Trigonal PbGeSO6 from first principles

PbGeSO6 was derived from PbGeTeO6 (P312; itself a constructed crystal) by replacing Te by S.

Structure relaxed by r2SCAN in the program VASP. Relaxed separately: the hybrid HSE06 (VASP) and PBEsol (VASP).

Computing times, on virtual CPUs of a shared Intel Xeon server
Method | k-points | One run
r2SCAN (VASP) | 5×5×4 | 1.7 min on 1 CPU
PBEsol (VASP) | 5×5×4 | 33 s on 1 CPU
DD-RSH-CAM (VASP) | 3×3×3 | 2.8 min on 6 CPUs
HSE06 (VASP) | 3×3×3 | 2.1 min on 8 CPUs
RPA@r2SCAN (VASP) | n/a | 59 min on 16 CPUs
One run is the wall time to compute the 9-atom cell from scratch, at fixed geometry with those k-points, plus any analysis of its bands, orbitals and charges, which differs between methods. One run of DD-RSH-CAM (VASP) leaves out the run for its permittivity. Semilocal runs correct the energies, forces and stresses of HSE06 (VASP) for a coarse k-mesh, and a single run's time leaves them out. The RPA's time for a cell covers about twenty starts of its program, on the primitive cell and several k-meshes, which count as one run.

Spin-orbit coupling is left out of the properties listed below, though the crystal holds Pb. The formation energy's elemental references include the S8 molecule. The HSE06 k-mesh is coarse, which can put its gap about 0.05 eV off.

data_PbGeSO6
_symmetry_space_group_name_H-M 'P312'
_symmetry_Int_Tables_number 149
_cell_length_a 4.774
_cell_length_b 4.774
_cell_length_c 5.478
_cell_angle_alpha 90
_cell_angle_beta 90
_cell_angle_gamma 120
loop_
_atom_site_label
_atom_site_fract_x
_atom_site_fract_y
_atom_site_fract_z
O1 0.6338 0.0316 0.321
Ge1 0.3333 0.6667 0.5
S1 0.6667 0.3333 0.5
Pb1 0 0 0

Ge has 6 O at 1.89 Å; Pb has 6 O at 2.54 Å; S has 6 O at 1.68 Å.

Property | r2SCAN | HSE06 | PBEsol
Band gap (eV) | 3.42 | 4.59 | 2.78
Formation energy (eV/atom) | −1.324 | −1.231 | −1.316
Volume per atom (Å³) | 12.01 | 11.93 | 11.98
Mean static permittivity | n/a | n/a | 20.8
Bulk modulus (GPa) | 137 | n/a | 132
Harmonic-mean electron mass (m_e) | 0.397 | 0.834 | 0.383

In r2SCAN the gap is indirect; the valence edge is mainly O p and Pb s; the conduction edge is mainly S s, O s and O p. TASK in the program GPAW has no result, as it didn't converge within the allowed steps.

At 0 K, PBEsol finds no imaginary vibration at the zone centre. The RPA's numerical error is about 5 meV per atom in a crystal with a clear gap and 15 in one without, or at times three times that, so it doesn't resolve smaller differences. In RPA@r2SCAN (VASP), at the r2SCAN geometry, this crystal's formation energy from the elements is −1.292 eV/atom.